Relaxed structures from a DFT study of interstitial Fe in GaN (P63mc)

They can include metastable forms and reference structures, such as a clean host or a free molecule. Learned potentials proposed many of the starting structures, and made any amorphous part.

A periodic cell (FeGa150N150, charge +3, net moment 5 μB), relaxed in r2SCAN:
301
Lattice="15.919 0 0 -7.9595 13.7863 0 0 0 15.5531" pbc="T T T"
Ga -0.002 1.839 0.003
Ga 3.183 1.827 0.004
Ga 6.366 1.827 0.004
Ga 9.551 1.839 0.003
Ga 12.734 1.846 0.004
Ga 4.774 4.544 0.013
Ga -1.6 4.592 0.004
Ga 1.568 4.562 0.016
Ga 7.98 4.562 0.016
Ga 11.148 4.592 0.004
Ga -3.185 7.352 0.003
Ga -0.041 7.35 0.016
Ga 9.59 7.35 0.015
Ga -4.767 10.116 0.004
Ga -1.603 10.116 0.004
Ga 1.546 10.136 0.014
Ga 8.003 10.136 0.013
Ga -6.359 12.873 0.004
Ga -3.185 12.867 -0.001
Ga -0.012 12.873 0.004
Ga 3.165 12.903 0.015
Ga 6.384 12.903 0.015
Ga 3.037 7.269 0.139
Ga 6.511 7.269 0.138
Ga 4.774 10.278 0.138
N 4.774 4.607 1.947
N 1.6 10.105 1.947
N 7.949 10.105 1.947
N -3.185 12.867 1.948
N -0.001 1.838 1.952
N 3.183 1.841 1.951
N 6.365 1.841 1.951
N 9.55 1.838 1.952
N 12.734 1.838 1.953
N -1.593 4.596 1.953
N 1.59 4.596 1.96
N 7.959 4.596 1.96
N 11.142 4.596 1.953
N 3.174 7.348 2.014
N 6.375 7.348 2.014
N -3.185 7.353 1.952
N -0.002 7.352 1.96
N 9.55 7.352 1.96
N -4.78 10.109 1.951
N -1.591 10.109 1.951
N 4.774 10.12 2.014
N -6.371 12.865 1.951
N 0.001 12.865 1.951
N 3.183 12.868 1.96
N 6.366 12.868 1.96
Ga 1.589 0.92 2.595
Ga 4.774 0.916 2.593
Ga 7.959 0.92 2.595
Ga 11.141 0.929 2.601
Ga 14.327 0.929 2.601
Ga -0.01 3.671 2.601
Ga 3.177 3.67 2.603
Ga 6.372 3.67 2.603
Ga 9.558 3.671 2.601
Ga 12.734 3.676 2.597
Ga -1.602 6.429 2.601
Ga 1.556 6.414 2.641
Ga 4.774 6.417 2.641
Ga 7.993 6.414 2.641
Ga 11.151 6.429 2.601
Ga -3.185 9.19 2.595
Ga -0.01 9.189 2.603
Ga 3.168 9.2 2.641
Ga 6.381 9.2 2.641
Ga 9.558 9.189 2.603
Ga -4.775 11.95 2.594
Ga -1.596 11.95 2.594
Ga 1.588 11.956 2.603
Ga 4.774 11.988 2.641
Ga 7.961 11.956 2.603
N 1.59 0.92 4.542
N 4.774 0.919 4.541
N 7.959 0.92 4.542
N 11.142 0.92 4.548
N 14.326 0.92 4.548
N -0.002 3.676 4.548
N 3.184 3.679 4.549
N 6.365 3.679 4.549
N 9.551 3.676 4.548
N 12.734 3.676 4.546
N -1.594 6.433 4.548
N 11.143 6.433 4.548
N -3.185 9.19 4.543
N 0.001 9.191 4.549
N 9.548 9.191 4.549
N -4.777 11.949 4.541
N -1.594 11.949 4.541
N 1.592 11.946 4.549
N 7.957 11.946 4.549
N 1.588 6.432 4.572
N 4.774 6.434 4.572
N 7.961 6.432 4.572
N 3.182 9.191 4.572
N 6.366 9.191 4.572
N 4.774 11.952 4.572
Ga -0.001 1.838 5.187
Ga 3.183 1.833 5.182
Ga 6.366 1.833 5.182
Ga 9.55 1.838 5.187
Ga 12.734 1.841 5.189
Ga -1.596 4.594 5.189
Ga 1.586 4.586 5.195
Ga 4.774 4.585 5.199
Ga 7.963 4.586 5.195
Ga 11.144 4.594 5.189
Ga 6.371 7.35 5.208
Ga -3.185 7.353 5.187
Ga -0.012 7.354 5.196
Ga 3.177 7.35 5.209
Ga 9.56 7.354 5.195
Ga -4.773 10.113 5.182
Ga -1.598 10.113 5.182
Ga 1.582 10.115 5.199
Ga 4.774 10.116 5.208
Ga 7.967 10.115 5.199
Ga -6.364 12.87 5.182
Ga -3.185 12.868 5.182
Ga -0.007 12.87 5.182
Ga 3.177 12.876 5.196
Ga 6.372 12.876 5.195
N -0.001 1.838 7.138
N 3.183 1.835 7.132
N 6.366 1.835 7.132
N 9.55 1.838 7.138
N 12.734 1.839 7.14
N -1.594 4.595 7.14
N 1.588 4.594 7.144
N 7.961 4.594 7.144
N 11.142 4.595 7.14
N -3.185 7.353 7.138
N -0.004 7.351 7.144
N 9.553 7.351 7.144
N -4.774 10.112 7.132
N -1.596 10.112 7.132
N -6.366 12.869 7.132
N -3.185 12.867 7.133
N -0.005 12.869 7.132
N 3.182 12.87 7.144
N 6.366 12.87 7.144
N 4.774 4.591 7.151
N 3.182 7.353 7.162
N 6.367 7.353 7.162
N 1.587 10.112 7.151
N 4.774 10.111 7.162
N 7.962 10.112 7.151
Ga 1.59 0.92 7.77
Ga 4.774 0.916 7.77
Ga 7.959 0.92 7.77
Ga 11.142 0.926 7.777
Ga 14.325 0.926 7.777
Ga -0.007 3.674 7.777
Ga 3.174 3.665 7.766
Ga 6.375 3.665 7.766
Ga 9.556 3.674 7.777
Ga 12.734 3.677 7.776
Ga -1.599 6.43 7.777
Ga 1.58 6.428 7.775
Ga 4.774 6.425 7.774
Ga 7.968 6.428 7.775
Ga 11.147 6.43 7.777
Ga -3.185 9.191 7.77
Ga -0.015 9.189 7.767
Ga 3.175 9.195 7.775
Ga 6.374 9.195 7.774
Ga 9.564 9.189 7.766
Ga -4.775 11.95 7.77
Ga -1.596 11.95 7.77
Ga 1.585 11.961 7.767
Ga 4.774 11.96 7.775
Ga 7.964 11.961 7.767
N 1.588 0.921 9.724
N 4.774 0.919 9.725
N 7.96 0.92 9.724
N 11.143 0.921 9.732
N 14.325 0.921 9.732
N -0.003 3.676 9.732
N 3.17 3.665 9.721
N 6.379 3.665 9.721
N 9.552 3.677 9.732
N 12.734 3.677 9.73
N -1.594 6.432 9.732
N 1.587 6.432 9.74
N 7.961 6.432 9.74
N 11.143 6.432 9.732
N -3.185 9.189 9.724
N -0.017 9.186 9.721
N 9.566 9.186 9.721
N -4.777 11.949 9.725
N -1.594 11.949 9.725
N 1.587 11.965 9.721
N 4.774 11.952 9.74
N 7.962 11.965 9.721
N 4.774 6.421 9.753
N 3.171 9.198 9.754
N 6.378 9.197 9.753
Ga 4.774 4.544 10.308
Ga 3.173 7.347 10.323
Ga 6.376 7.347 10.322
Ga 1.546 10.136 10.308
Ga 4.775 10.122 10.322
Ga 8.003 10.136 10.308
Ga -0.001 1.838 10.363
Ga 3.18 1.826 10.359
Ga 6.369 1.826 10.359
Ga 9.55 1.838 10.363
Ga 12.734 1.842 10.365
Ga -1.597 4.594 10.365
Ga 1.584 4.586 10.362
Ga 7.965 4.586 10.362
Ga 11.145 4.594 10.365
Ga -3.185 7.353 10.363
Ga -0.013 7.352 10.363
Ga 9.562 7.352 10.362
Ga -4.765 10.114 10.359
Ga -1.606 10.114 10.359
Ga -6.359 12.876 10.359
Ga -3.185 12.867 10.361
Ga -0.011 12.876 10.359
Ga 3.177 12.878 10.363
Ga 6.371 12.878 10.362
N 0 1.838 12.319
N 3.18 1.825 12.316
N 6.369 1.825 12.316
N 9.549 1.838 12.319
N 12.734 1.838 12.321
N 4.774 4.498 12.282
N -1.593 4.596 12.321
N 1.595 4.598 12.323
N 7.954 4.598 12.323
N 11.142 4.596 12.321
N -3.185 7.354 12.319
N 0.003 7.355 12.323
N 3.199 7.362 12.343
N 6.35 7.362 12.343
N 9.546 7.356 12.323
N -4.764 10.115 12.316
N -1.606 10.115 12.316
N 4.775 10.091 12.343
N 1.506 10.159 12.282
N 8.042 10.159 12.281
N -6.358 12.876 12.316
N -3.185 12.867 12.316
N -0.012 12.876 12.316
N 3.182 12.862 12.323
N 6.366 12.862 12.323
Ga 4.775 6.277 12.761
Ga 3.047 9.27 12.76
Ga 6.502 9.269 12.76
Ga 1.589 0.92 12.958
Ga 4.774 0.912 12.956
Ga 7.96 0.92 12.958
Ga 11.143 0.93 12.957
Ga 14.325 0.93 12.957
Ga 3.155 3.637 12.958
Ga 6.394 3.637 12.958
Ga -0.011 3.672 12.957
Ga 9.56 3.672 12.957
Ga 12.734 3.677 12.959
Ga -1.602 6.428 12.957
Ga 1.565 6.419 12.966
Ga 7.984 6.419 12.966
Ga 11.151 6.428 12.957
Ga -3.185 9.189 12.958
Ga -0.05 9.186 12.958
Ga 9.598 9.187 12.958
Ga -4.77 11.952 12.956
Ga -1.6 11.952 12.956
Ga 1.57 11.992 12.958
Ga 4.774 11.978 12.966
Ga 7.978 11.992 12.958
Fe 4.774 8.273 14.155
N 1.589 0.92 14.912
N 4.774 0.921 14.91
N 7.96 0.92 14.912
N 11.142 0.927 14.91
N 14.326 0.927 14.91
N -0.008 3.672 14.91
N 3.181 3.685 14.91
N 6.368 3.685 14.91
N 9.557 3.672 14.91
N 12.734 3.676 14.911
N -1.601 6.43 14.91
N 1.554 6.413 14.918
N 7.995 6.413 14.918
N 11.149 6.43 14.91
N 4.774 6.482 14.9
N -3.185 9.189 14.912
N 0.005 9.185 14.91
N 3.224 9.167 14.9
N 6.324 9.167 14.9
N 9.543 9.185 14.91
N -4.779 11.947 14.91
N -1.591 11.947 14.91
N 1.599 11.945 14.91
N 7.95 11.945 14.91
N 4.774 11.991 14.918

A periodic cell (FeGa150N150, charge +2, net moment 4 μB), relaxed in r2SCAN:
301
Lattice="15.919 0 0 -7.9595 13.7863 0 0 0 15.5531" pbc="T T T"
Ga -0.001 1.838 0
Ga 3.182 1.828 0.001
Ga 6.367 1.828 0.001
Ga 9.551 1.838 0
Ga 12.734 1.845 0.001
Ga 4.775 4.544 0.01
Ga -1.599 4.592 0.001
Ga 1.57 4.562 0.009
Ga 7.98 4.562 0.009
Ga 11.148 4.592 0.001
Ga -3.185 7.353 0
Ga -0.041 7.352 0.009
Ga 9.59 7.352 0.009
Ga -4.767 10.115 0.001
Ga -1.602 10.115 0.001
Ga 1.547 10.136 0.01
Ga 8.003 10.136 0.01
Ga -6.359 12.873 0.001
Ga -0.01 12.873 0.001
Ga 3.164 12.903 0.009
Ga 6.386 12.903 0.009
Ga 3.026 7.262 0.143
Ga 6.524 7.262 0.143
Ga 4.775 10.291 0.143
N -3.185 12.867 1.948
N 0 1.838 1.951
N 3.183 1.839 1.95
N 6.366 1.839 1.95
N 9.55 1.838 1.951
N 12.734 1.838 1.952
N -1.593 4.596 1.952
N 1.589 4.594 1.958
N 4.775 4.6 1.951
N 7.96 4.594 1.958
N 11.142 4.596 1.952
N 3.169 7.345 2.019
N 6.381 7.345 2.019
N -3.185 7.354 1.951
N -0.003 7.352 1.958
N 9.552 7.352 1.958
N -4.778 10.11 1.95
N -1.592 10.11 1.95
N 1.595 10.108 1.951
N 4.775 10.127 2.019
N 7.955 10.108 1.951
N -6.369 12.866 1.95
N 0 12.866 1.95
N 3.183 12.869 1.958
N 6.367 12.869 1.958
Ga 1.591 0.919 2.594
Ga 4.775 0.917 2.592
Ga 7.959 0.919 2.594
Ga 11.141 0.929 2.598
Ga 14.328 0.928 2.598
Ga -0.008 3.671 2.598
Ga 3.178 3.67 2.601
Ga 6.371 3.67 2.601
Ga 9.558 3.671 2.598
Ga 12.734 3.677 2.595
Ga -1.601 6.43 2.598
Ga 1.554 6.413 2.641
Ga 4.775 6.415 2.633
Ga 7.995 6.413 2.641
Ga 11.151 6.43 2.598
Ga -3.185 9.191 2.594
Ga -0.009 9.19 2.601
Ga 3.167 9.2 2.633
Ga 6.383 9.2 2.633
Ga 9.559 9.191 2.601
Ga -4.775 11.95 2.592
Ga -1.595 11.95 2.592
Ga 1.587 11.956 2.601
Ga 4.775 11.991 2.641
Ga 7.962 11.956 2.601
N 1.59 0.92 4.543
N 4.775 0.919 4.541
N 7.959 0.92 4.543
N 11.142 0.921 4.546
N 14.326 0.921 4.546
N -0.002 3.676 4.546
N 3.183 3.677 4.547
N 6.366 3.677 4.547
N 9.552 3.676 4.546
N 12.734 3.677 4.545
N -1.594 6.433 4.546
N 11.144 6.433 4.546
N -3.185 9.19 4.543
N 0 9.191 4.547
N 9.55 9.191 4.547
N -4.776 11.949 4.541
N -1.593 11.949 4.541
N 1.591 11.948 4.547
N 7.958 11.948 4.547
N 1.585 6.43 4.571
N 4.775 6.433 4.566
N 7.965 6.43 4.571
N 3.182 9.192 4.566
N 6.368 9.192 4.566
N 4.775 11.955 4.571
Ga 0 1.838 5.186
Ga 3.183 1.834 5.183
Ga 6.366 1.834 5.183
Ga 9.55 1.838 5.186
Ga 12.734 1.841 5.187
Ga -1.595 4.595 5.187
Ga 1.587 4.586 5.195
Ga 4.775 4.586 5.196
Ga 7.963 4.586 5.195
Ga 11.144 4.595 5.187
Ga -3.185 7.354 5.186
Ga -0.012 7.355 5.195
Ga 3.178 7.35 5.202
Ga 6.371 7.35 5.202
Ga 9.561 7.355 5.195
Ga -4.773 10.113 5.183
Ga -1.597 10.113 5.183
Ga 1.583 10.115 5.196
Ga 4.775 10.116 5.202
Ga 7.967 10.115 5.196
Ga -6.364 12.869 5.183
Ga -3.185 12.867 5.182
Ga -0.005 12.869 5.183
Ga 3.176 12.876 5.195
Ga 6.373 12.876 5.195
N -0.001 1.838 7.137
N 3.183 1.835 7.133
N 6.366 1.835 7.133
N 9.55 1.838 7.137
N 12.734 1.839 7.138
N -1.593 4.595 7.138
N 1.589 4.592 7.141
N 4.775 4.591 7.145
N 7.961 4.592 7.141
N 11.143 4.595 7.138
N -3.185 7.353 7.137
N -0.005 7.353 7.141
N 9.555 7.353 7.141
N -4.774 10.112 7.133
N -1.595 10.112 7.133
N 1.587 10.112 7.145
N 7.962 10.112 7.145
N -6.366 12.869 7.133
N -3.185 12.867 7.134
N -0.004 12.869 7.133
N 3.181 12.871 7.141
N 6.369 12.871 7.141
N 3.181 7.352 7.151
N 6.368 7.352 7.151
N 4.775 10.112 7.151
Ga 1.591 0.919 7.772
Ga 4.775 0.917 7.772
Ga 7.959 0.919 7.772
Ga 11.142 0.924 7.777
Ga 14.326 0.924 7.777
Ga -0.005 3.674 7.777
Ga 3.177 3.668 7.77
Ga 6.372 3.668 7.77
Ga 9.555 3.674 7.777
Ga 12.734 3.677 7.776
Ga -1.597 6.431 7.777
Ga 1.582 6.428 7.771
Ga 4.775 6.428 7.773
Ga 7.968 6.428 7.771
Ga 11.147 6.431 7.777
Ga -3.185 9.191 7.772
Ga -0.011 9.19 7.77
Ga 3.177 9.194 7.773
Ga 6.372 9.194 7.773
Ga 9.56 9.19 7.77
Ga -4.775 11.949 7.772
Ga -1.595 11.949 7.772
Ga 1.587 11.957 7.77
Ga 4.775 11.959 7.771
Ga 7.963 11.957 7.77
N 1.59 0.92 9.726
N 4.775 0.919 9.726
N 7.96 0.92 9.726
N 11.143 0.922 9.73
N 14.326 0.922 9.73
N -0.004 3.676 9.73
N 3.175 3.669 9.723
N 6.375 3.669 9.723
N 9.553 3.676 9.73
N 12.734 3.677 9.729
N -1.595 6.432 9.73
N 1.582 6.429 9.726
N 4.775 6.425 9.737
N 7.967 6.429 9.726
N 11.145 6.432 9.73
N -3.185 9.19 9.726
N -0.012 9.188 9.723
N 3.175 9.195 9.737
N 6.374 9.196 9.737
N 9.561 9.188 9.723
N -4.776 11.949 9.726
N -1.593 11.949 9.726
N 1.588 11.959 9.723
N 4.775 11.959 9.726
N 7.961 11.959 9.723
Ga 4.775 4.564 10.327
Ga 3.17 7.345 10.327
Ga 6.38 7.346 10.327
Ga 1.563 10.126 10.327
Ga 4.775 10.125 10.327
Ga 7.986 10.126 10.327
Ga -0.001 1.838 10.364
Ga 3.181 1.83 10.362
Ga 6.368 1.83 10.362
Ga 9.55 1.838 10.364
Ga 12.734 1.841 10.365
Ga -1.595 4.594 10.365
Ga 1.586 4.589 10.362
Ga 7.964 4.589 10.362
Ga 11.145 4.594 10.365
Ga -3.185 7.353 10.364
Ga -0.009 7.352 10.362
Ga 9.559 7.352 10.362
Ga -4.769 10.113 10.362
Ga -1.6 10.113 10.362
Ga -6.362 12.873 10.362
Ga -3.185 12.867 10.362
Ga -0.007 12.873 10.362
Ga 3.18 12.875 10.362
Ga 6.37 12.875 10.362
N 0 1.838 12.319
N 3.182 1.831 12.317
N 6.368 1.831 12.317
N 9.549 1.838 12.319
N 12.734 1.839 12.32
N 4.775 4.539 12.291
N -1.593 4.595 12.32
N 1.591 4.593 12.321
N 7.959 4.593 12.321
N 11.143 4.595 12.32
N 3.171 7.346 12.307
N 6.379 7.346 12.307
N -3.185 7.354 12.319
N -0.003 7.354 12.321
N 9.553 7.354 12.321
N -4.769 10.113 12.317
N -1.6 10.113 12.317
N 1.542 10.139 12.291
N 4.775 10.124 12.307
N 8.008 10.139 12.291
N -6.362 12.872 12.317
N -3.185 12.867 12.317
N -0.007 12.872 12.317
N 3.181 12.869 12.321
N 6.369 12.869 12.321
Ga 4.775 6.344 12.806
Ga 3.105 9.236 12.805
Ga 6.445 9.236 12.806
Ga 1.59 0.92 12.956
Ga 4.775 0.915 12.956
Ga 7.959 0.92 12.956
Ga 11.142 0.928 12.955
Ga 14.326 0.928 12.955
Ga -0.008 3.672 12.955
Ga 3.167 3.654 12.954
Ga 6.383 3.654 12.954
Ga 9.558 3.672 12.955
Ga 12.734 3.677 12.958
Ga -1.6 6.43 12.955
Ga 1.571 6.422 12.951
Ga 7.978 6.423 12.951
Ga 11.15 6.43 12.955
Ga -3.185 9.19 12.956
Ga -0.028 9.188 12.954
Ga 9.578 9.188 12.954
Ga -4.773 11.951 12.956
Ga -1.597 11.951 12.956
Ga 1.58 11.974 12.954
Ga 4.775 11.971 12.951
Ga 7.97 11.974 12.954
Fe 4.775 8.272 14.392
N 1.589 0.92 14.911
N 4.775 0.92 14.91
N 7.96 0.92 14.911
N 11.142 0.93 14.909
N 14.327 0.93 14.909
N -0.01 3.671 14.909
N 3.179 3.678 14.91
N 6.371 3.678 14.91
N 9.559 3.671 14.909
N 12.734 3.677 14.911
N -1.602 6.429 14.909
N 1.546 6.408 14.913
N 4.775 6.419 14.897
N 8.003 6.408 14.913
N 11.152 6.429 14.909
N -3.185 9.189 14.911
N -0.002 9.187 14.91
N 3.17 9.198 14.897
N 6.38 9.198 14.897
N 9.552 9.187 14.91
N -4.777 11.948 14.91
N -1.592 11.948 14.91
N 1.594 11.951 14.91
N 4.775 12 14.913
N 7.955 11.951 14.91
Ga -3.185 12.867 15.551

A periodic cell (FeGa150N150, charge +1, net moment 3 μB), relaxed in r2SCAN:
301
Lattice="15.919 0 0 -7.9595 13.7863 0 0 0 15.5531" pbc="T T T"
Ga -0.002 1.838 0.002
Ga 3.182 1.84 0.002
Ga 6.367 1.838 0.002
Ga 9.55 1.834 0.004
Ga 12.734 1.834 0.004
Ga -1.59 4.591 0.008
Ga 1.592 4.595 0.002
Ga 4.773 4.595 0.002
Ga 7.955 4.591 0.008
Ga 11.142 4.577 0.024
Ga -3.176 7.347 0.019
Ga 9.541 7.347 0.019
Ga 0.004 7.353 0.008
Ga 3.182 7.354 0.002
Ga 6.361 7.353 0.008
Ga -4.777 10.121 0.019
Ga -1.577 10.119 0.024
Ga 1.595 10.112 0.004
Ga 4.77 10.112 0.004
Ga 7.942 10.12 0.024
Ga -6.372 12.872 0.008
Ga -3.182 12.872 0.008
Ga 0.002 12.87 0.004
Ga 3.182 12.867 0.002
Ga 6.363 12.87 0.004
N -0.002 1.838 1.953
N 3.182 1.839 1.952
N 6.367 1.838 1.953
N 9.55 1.837 1.955
N 12.734 1.837 1.954
N -1.593 4.595 1.958
N 1.591 4.595 1.952
N 4.774 4.595 1.952
N 7.958 4.595 1.958
N 11.142 4.592 1.967
N -3.184 7.352 1.966
N 0 7.353 1.958
N 3.182 7.354 1.953
N 6.365 7.353 1.958
N 9.549 7.352 1.966
N -4.777 10.112 1.966
N -1.59 10.112 1.967
N 1.592 10.111 1.955
N 4.773 10.111 1.955
N 7.955 10.112 1.967
N -6.37 12.868 1.958
N -3.184 12.868 1.958
N 0 12.868 1.954
N 3.182 12.867 1.954
N 6.365 12.868 1.955
Ga 1.591 0.922 2.591
Ga 4.774 0.922 2.591
Ga 7.958 0.919 2.593
Ga 11.142 0.918 2.594
Ga 14.326 0.919 2.593
Ga 0.001 3.675 2.591
Ga 3.182 3.677 2.591
Ga 6.364 3.675 2.591
Ga 9.548 3.672 2.597
Ga 12.736 3.672 2.597
Ga -1.589 6.432 2.598
Ga 1.593 6.432 2.591
Ga 4.772 6.432 2.591
Ga 7.954 6.432 2.598
Ga 11.142 6.431 2.6
Ga -3.183 9.192 2.6
Ga 0.004 9.191 2.597
Ga 3.182 9.191 2.593
Ga 6.361 9.191 2.597
Ga 9.548 9.192 2.6
Ga 1.592 11.949 2.594
Ga 4.773 11.949 2.594
Ga -4.777 11.953 2.598
Ga -1.59 11.953 2.597
Ga 7.955 11.953 2.597
N 1.591 0.922 4.543
N 4.774 0.922 4.543
N 7.959 0.919 4.546
N 11.142 0.919 4.546
N 14.325 0.919 4.546
N 0.001 3.675 4.543
N 3.182 3.677 4.544
N 6.364 3.675 4.543
N 9.55 3.673 4.547
N 12.734 3.673 4.547
N 1.593 6.432 4.543
N 4.772 6.432 4.543
N 0.002 9.192 4.547
N 3.182 9.191 4.546
N 6.363 9.192 4.547
N 1.591 11.949 4.546
N 4.774 11.949 4.546
N -1.591 11.95 4.547
N 7.956 11.95 4.547
N -1.59 6.432 4.551
N 7.955 6.432 4.551
N 11.142 6.433 4.554
N -3.184 9.192 4.554
N 9.549 9.192 4.554
N -4.777 11.952 4.551
Ga -0.002 1.838 5.181
Ga 3.182 1.84 5.181
Ga 6.367 1.838 5.181
Ga 9.55 1.835 5.185
Ga 12.734 1.835 5.185
Ga -1.591 4.588 5.176
Ga 1.592 4.595 5.181
Ga 4.773 4.595 5.181
Ga 7.956 4.588 5.176
Ga 11.142 4.589 5.181
Ga -3.182 7.351 5.182
Ga 0.006 7.355 5.176
Ga 3.182 7.354 5.181
Ga 6.359 7.355 5.176
Ga 9.547 7.351 5.182
Ga -4.777 10.114 5.182
Ga -1.588 10.113 5.181
Ga 1.593 10.112 5.185
Ga 4.772 10.112 5.185
Ga 7.953 10.113 5.181
Ga -6.374 12.873 5.176
Ga -3.18 12.873 5.176
Ga 0.002 12.869 5.185
Ga 3.182 12.867 5.184
Ga 6.363 12.869 5.185
N -0.003 1.837 7.134
N 3.182 1.839 7.135
N 6.368 1.837 7.134
N 9.551 1.836 7.138
N 12.733 1.836 7.138
N -1.591 4.584 7.129
N 1.591 4.595 7.135
N 4.774 4.595 7.135
N 7.956 4.584 7.129
N 11.142 4.589 7.136
N -3.178 7.349 7.145
N 9.543 7.349 7.145
N 0.01 7.357 7.129
N 3.182 7.355 7.134
N 6.355 7.357 7.129
N -4.777 10.118 7.145
N -1.587 10.114 7.136
N 1.592 10.112 7.138
N 4.773 10.112 7.138
N 7.952 10.114 7.136
N -6.378 12.875 7.129
N -3.176 12.875 7.129
N 0.001 12.868 7.138
N 3.182 12.867 7.138
N 6.364 12.868 7.138
Ga -1.567 6.419 7.734
Ga 7.932 6.419 7.734
Ga -4.777 11.978 7.734
Ga 1.589 0.926 7.771
Ga 4.776 0.926 7.771
Ga 7.958 0.919 7.775
Ga 11.142 0.917 7.775
Ga 14.326 0.919 7.775
Ga 0.004 3.671 7.771
Ga 3.182 3.677 7.773
Ga 6.361 3.672 7.771
Ga 9.548 3.671 7.773
Ga 12.736 3.671 7.773
Ga 1.597 6.432 7.771
Ga 4.767 6.432 7.771
Ga 11.142 6.424 7.754
Ga -3.176 9.196 7.754
Ga 0.004 9.192 7.773
Ga 3.182 9.191 7.775
Ga 6.361 9.192 7.773
Ga 9.541 9.196 7.754
Ga 1.592 11.949 7.775
Ga 4.773 11.949 7.775
Ga -1.59 11.953 7.773
Ga 7.954 11.953 7.773
N 1.588 0.932 9.725
N 4.777 0.932 9.725
N 7.957 0.92 9.729
N 11.142 0.918 9.73
N 14.326 0.92 9.729
N 0.009 3.668 9.725
N 3.182 3.677 9.727
N 6.356 3.668 9.725
N 9.546 3.673 9.73
N 12.738 3.673 9.73
N -1.519 6.391 9.695
N 1.603 6.429 9.725
N 4.762 6.429 9.725
N 7.884 6.391 9.695
N 11.142 6.415 9.722
N -3.169 9.2 9.722
N 0.003 9.189 9.73
N 3.182 9.19 9.729
N 6.361 9.189 9.73
N 9.534 9.201 9.721
N 1.591 11.949 9.73
N 4.774 11.949 9.73
N -4.777 12.034 9.695
N -1.592 11.953 9.73
N 7.957 11.953 9.73
Ga -3.06 7.281 10.259
Ga 9.425 7.281 10.259
Ga -4.777 10.254 10.259
Ga -0.002 1.838 10.369
Ga 3.182 1.844 10.368
Ga 6.367 1.838 10.369
Ga 9.55 1.832 10.368
Ga 12.734 1.832 10.368
Ga -1.577 4.562 10.37
Ga 1.595 4.593 10.368
Ga 4.77 4.593 10.368
Ga 7.942 4.562 10.37
Ga 11.142 4.576 10.371
Ga 0.036 7.356 10.37
Ga 3.182 7.354 10.369
Ga 6.329 7.356 10.37
Ga -1.576 10.12 10.371
Ga 1.596 10.114 10.368
Ga 4.768 10.114 10.368
Ga 7.941 10.12 10.372
Ga -6.39 12.898 10.37
Ga -3.164 12.898 10.37
Ga 0.005 12.871 10.368
Ga 3.182 12.867 10.369
Ga 6.36 12.871 10.368
Fe -4.777 8.272 11.411
N -0.002 1.838 12.322
N 3.182 1.839 12.321
N 6.367 1.838 12.322
N 9.55 1.833 12.321
N 12.734 1.833 12.321
N -1.59 4.589 12.321
N 1.591 4.595 12.321
N 4.774 4.595 12.321
N 7.955 4.589 12.321
N 11.142 4.567 12.325
N 0.007 7.353 12.321
N 3.182 7.354 12.322
N 6.358 7.353 12.321
N -1.569 10.124 12.325
N 1.595 10.112 12.321
N 4.769 10.112 12.321
N 7.934 10.124 12.325
N -6.373 12.874 12.321
N -3.181 12.874 12.321
N 0.003 12.871 12.321
N 3.182 12.867 12.322
N 6.362 12.871 12.321
N -3.156 7.336 12.356
N 9.521 7.336 12.356
N -4.777 10.143 12.356
Ga 1.59 0.928 12.965
Ga 4.775 0.928 12.965
Ga 7.958 0.919 12.963
Ga 11.142 0.916 12.963
Ga 14.326 0.919 12.963
Ga 0.005 3.672 12.965
Ga 3.182 3.677 12.962
Ga 6.36 3.672 12.965
Ga 9.54 3.66 12.968
Ga 12.744 3.66 12.968
Ga 11.142 6.346 13.034
Ga -1.564 6.417 12.975
Ga 1.598 6.43 12.965
Ga 4.767 6.43 12.965
Ga 7.929 6.417 12.975
Ga -3.11 9.235 13.034
Ga 0.018 9.191 12.968
Ga 3.182 9.191 12.963
Ga 6.347 9.191 12.968
Ga 9.474 9.235 13.034
Ga 1.593 11.95 12.963
Ga 4.772 11.95 12.963
Ga -4.777 11.982 12.975
Ga -1.584 11.965 12.968
Ga 7.949 11.965 12.968
N 1.591 0.92 14.915
N 4.774 0.92 14.915
N 7.958 0.919 14.914
N 11.142 0.919 14.915
N 14.326 0.919 14.914
N 0 3.676 14.915
N 3.182 3.677 14.913
N 6.365 3.676 14.915
N 9.549 3.675 14.919
N 12.735 3.675 14.919
N -1.588 6.431 14.922
N 1.592 6.433 14.915
N 4.773 6.433 14.915
N 7.953 6.431 14.922
N 0 9.191 14.919
N 3.182 9.191 14.914
N 6.365 9.191 14.919
N -1.593 11.95 14.919
N 1.591 11.948 14.915
N 4.774 11.948 14.915
N 7.958 11.95 14.919
N -4.777 11.954 14.922
N 11.142 6.425 14.953
N -3.178 9.195 14.953
N 9.543 9.195 14.953
